Relaxed crystal structures

RbSnF3 (R-3), relaxed in r2SCAN+rVV10:
{"group": "R-3", "cell": {"a": 6.716, "c": 15.542}, "sites": [["Rb", "6c", 0, 0, 0.1246], ["Sn", "6c", 0, 0, 0.3638], ["F", "18f", 0.0293, 0.2515, 0.722]]}

TlSnF3 (R-3), relaxed in r2SCAN+rVV10:
{"group": "R-3", "cell": {"a": 6.684, "c": 15.191}, "sites": [["Tl", "6c", 0, 0, 0.1221], ["Sn", "6c", 0, 0, 0.3663], ["F", "18f", 0.0233, 0.2488, 0.7236]]}

TlHgF3 (Pm-3m), relaxed in r2SCAN+rVV10:
{"group": "Pm-3m", "cell": {"a": 4.499}, "sites": [["Tl", "1a", 0, 0, 0], ["Hg", "1b", 0.5, 0.5, 0.5], ["F", "3c", 0, 0.5, 0.5]]}

TlYbF3 (Pm-3m), relaxed in r2SCAN+rVV10:
{"group": "Pm-3m", "cell": {"a": 4.472}, "sites": [["Tl", "1a", 0, 0, 0], ["Yb", "1b", 0.5, 0.5, 0.5], ["F", "3c", 0, 0.5, 0.5]]}

LuHgF3 (Pm-3m), relaxed in r2SCAN+rVV10:
{"group": "Pm-3m", "cell": {"a": 4.351}, "sites": [["Hg", "1a", 0, 0, 0], ["Lu", "1b", 0.5, 0.5, 0.5], ["F", "3c", 0, 0.5, 0.5]]}

TlZnF3 (Pm-3m), relaxed in r2SCAN+rVV10:
{"group": "Pm-3m", "cell": {"a": 4.098}, "sites": [["Tl", "1a", 0, 0, 0], ["Zn", "1b", 0.5, 0.5, 0.5], ["F", "3c", 0, 0.5, 0.5]]}

TlHgF3 (Pnma), relaxed in r2SCAN+rVV10:
{"group": "Pnma", "cell": {"a": 6.28, "b": 8.954, "c": 6.228}, "sites": [["Tl", "4c", 0.0426, 0.25, 0.9938], ["Hg", "4b", 0, 0, 0.5], ["F", "4c", 0.4928, 0.25, 0.0825], ["F", "8d", 0.305, 0.0342, 0.6926]]}

TlHgF3 (Pnma), no spin, relaxed in r2SCAN+rVV10:
{"group": "Pnma", "cell": {"a": 6.237, "b": 3.724, "c": 14.276}, "sites": [["Tl", "4c", 0.356, 0.25, 0.806], ["Hg", "4c", 0.2354, 0.25, 0.0417], ["F", "4c", 0.3131, 0.25, 0.1937], ["F", "4c", 0.1339, 0.25, 0.4564], ["F", "4c", -0.0092, 0.25, 0.9162]]}

TlHgF3 (Cmcm), no spin, relaxed in r2SCAN+rVV10:
{"group": "Cmcm", "cell": {"a": 3.613, "b": 11.008, "c": 8.595}, "sites": [["Tl", "4c", 0, 0.2489, 0.25], ["Hg", "4a", 0, 0, 0], ["F", "4c", 0, 0.9259, 0.25], ["F", "8f", 0, 0.6303, 0.4721]]}

TlHgF3 (R3c), no spin, relaxed in r2SCAN+rVV10:
{"group": "R3c", "cell": {"a": 6.643, "c": 12.184}, "sites": [["Tl", "6a", 0, 0, 0.275], ["Hg", "6a", 0, 0, 0.0584], ["F", "18b", 0.4346, 0.0908, 0.2478]]}

TlHgF3 (Pnma), no spin, relaxed in r2SCAN+rVV10:
{"group": "Pnma", "cell": {"a": 6.281, "b": 8.954, "c": 6.228}, "sites": [["Tl", "4c", 0.0426, 0.25, 0.4938], ["Hg", "4a", 0, 0, 0], ["F", "4c", 0.4926, 0.25, 0.5825], ["F", "8d", 0.195, 0.5342, 0.6926]]}

TlCdF3 (Pnma), relaxed in r2SCAN+rVV10:
{"group": "Pnma", "cell": {"a": 6.058, "b": 3.574, "c": 14.817}, "sites": [["Tl", "4c", 0.3363, 0.25, 0.8064], ["Cd", "4c", 0.2388, 0.25, 0.0401], ["F", "4c", 0.3169, 0.25, 0.1846], ["F", "4c", 0.1303, 0.25, 0.4585], ["F", "4c", -0.0165, 0.25, 0.924]]}
